Relaxed surfaces of BiScS3 (R3c)

Miller indices refer to the conventional cell with roughly a = 6.8 Å, c = 18.0 Å. A slab's termination, or an adsorbate's site, needn't be the most stable one. Unless it was free, the lattice is the bulk crystal's, which may come from another functional.

A (01-12) slab (6 Bi, 18 S and 6 Sc atoms), relaxed in r2SCAN with the first 10 atoms held:
30
Lattice="6.8297 0 0 0 7.1336 0 0 0 27.6688" pbc="T T F"
S 0.77 2.91 12.379
S 2.645 6.477 12.379
Bi 0 0.292 12.904
Bi 3.415 3.859 12.904
S 4.813 1.716 14.179
S 5.432 5.283 14.179
Sc 0 3.259 14.872
Sc 3.415 6.826 14.872
S 1.247 0.98 15.29
S 2.168 4.546 15.29
S 6.056 2.657 7.454
S 4.188 6.224 7.454
Bi 6.601 0.006 8.05
Bi 3.643 3.572 8.05
S 2.082 1.535 9.293
S 1.332 5.102 9.293
Sc 0.073 3.028 9.851
Sc 3.341 6.594 9.851
S 5.604 0.689 10.341
S 4.64 4.256 10.341
S 6.005 3.188 17.312
S 4.24 6.755 17.312
Bi 0.046 0.546 17.986
Bi 3.369 4.112 17.986
S 2.012 2.02 19.344
S 1.403 5.587 19.344
Sc 6.65 3.552 19.632
Sc 3.594 7.118 19.632
S 5.622 1.264 20.283
S 4.622 4.831 20.283

A (11-20) slab (8 Bi, 24 S and 8 Sc atoms), relaxed in r2SCAN:
40
Lattice="7.1336 0 0 0.5949 9.8579 0 0 0 27.9408" pbc="T T F"
S 1.644 1.55 7.63
S 4.494 7.274 7.686
S 6.418 4.394 8.026
Bi 3.964 4.914 8.754
Bi 3.348 0.089 8.909
Sc 6.836 2.039 8.96
Sc 6.56 6.873 9.011
S 6.885 9.348 9.428
S 4.406 2.316 10.146
S 1.608 6.216 10.254
S 5.121 6.036 10.894
S 0.768 2.393 11.142
S 3.206 9.328 11.408
Bi 7.655 9.835 12.144
Sc 3.092 1.94 12.268
Bi 7.418 4.916 12.264
Sc 3.111 6.871 12.256
S 2.862 4.389 13.039
S 0.893 7.337 13.536
S 5.032 1.15 13.704
S 1.465 1.15 14.237
S 4.46 7.337 14.405
S 6.429 4.389 14.901
Sc 6.659 1.94 15.673
Bi 3.851 4.916 15.677
Sc 6.678 6.871 15.685
Bi 4.089 9.835 15.797
S 6.773 9.328 16.533
S 4.335 2.393 16.799
S 1.554 6.036 17.047
S 5.175 6.216 17.687
S 0.84 2.316 17.795
S 3.318 9.348 18.513
Sc 2.993 6.873 18.929
Bi 6.915 0.089 19.032
Sc 3.269 2.039 18.98
Bi 0.397 4.914 19.187
S 2.851 4.394 19.915
S 5.211 1.55 20.311
S 0.927 7.274 20.255

A (0001) slab (6 Bi, 18 S and 6 Sc atoms), relaxed in r2SCAN with the first 15 atoms held:
30
Lattice="6.8297 0 0 -3.4148 5.9147 0 0 0 32.1464" pbc="T T F"
S 1.247 2.334 11.726
S -2.017 3.667 11.726
S 0.77 5.827 11.726
Bi 0 0 12.807
Sc 0 3.943 13.395
S -0.77 1.884 14.699
S 2.168 4.306 14.699
S -1.398 5.639 14.699
Bi 3.415 1.972 15.779
Sc 0 0 16.367
S 4.662 0.363 17.671
S 1.398 1.696 17.671
S 4.184 3.856 17.671
Bi 0 3.943 18.752
Sc 3.415 1.972 19.34
S 2.227 0.278 8.692
S 5.475 1.79 8.692
S 2.542 3.847 8.692
Sc 0 0 9.551
Bi 0 3.943 9.723
Sc 3.415 1.972 10.198
S -1.19 2.257 20.643
S 2.055 3.756 20.643
S -0.865 5.816 20.643
Bi 0 0 21.876
Sc 0 3.943 22.261
S 0.99 1.983 23.626
S -2.192 4.066 23.626
S 1.202 5.78 23.626
Bi 3.415 1.972 24.476

A (11-26) slab (10 Bi, 30 S and 10 Sc atoms), relaxed in r2SCAN with the first 20 atoms held:
50
Lattice="9.8759 0 0 -4.7231 10.8456 0 0 0 26.619" pbc="T T F"
S 2 5.267 11.624
Bi 0.641 0.279 11.934
Bi 5.579 0.279 11.934
S 0.275 8.325 11.938
S 3.064 1.635 12.037
S 5.213 6.872 12.443
Sc -2.154 7.664 12.377
Sc 2.784 7.664 12.377
S 6.938 2.625 12.542
S 3.279 10.125 12.856
S -2.723 9.661 13.866
S 0.275 1.874 14.18
Bi 0.856 4.673 14.176
Bi 5.794 4.673 14.176
S -1.659 6.029 14.279
Sc 2.784 1.212 14.62
Sc 7.722 1.212 14.62
S 5.213 0.42 14.685
S 2.215 7.02 14.784
S 3.279 3.673 15.098
Bi 0.132 2.703 7.62
S 7.832 3.977 7.652
Bi 5.139 2.241 7.8
S 1.722 4.656 8.039
S 2.898 1.259 8.46
S 6.684 0.922 9.334
S 4.954 4.031 9.669
Bi 0.607 6.537 9.83
Bi 5.387 7.099 9.83
S 3.056 8.165 9.873
Sc 2.603 3.17 10.015
Sc 7.466 3.316 10.073
S 0.029 2.45 10.199
S -2.937 9.115 10.353
S -1.771 5.689 10.796
S 7.06 3.196 16.092
Bi -3.848 9.084 16.41
Bi 0.995 9.018 16.536
S 3.491 10.377 16.549
Sc -1.855 5.424 16.628
S 5.447 6.191 16.562
Sc 2.941 5.68 16.681
S 0.52 4.751 16.9
S 2.217 0.551 17.01
S -1.469 7.914 17.462
S 2.398 7.436 18.39
Sc 3.248 9.636 18.848
Sc -1.741 9.962 18.756
S 0.736 10.44 18.939
S 5.676 9.43 19.329
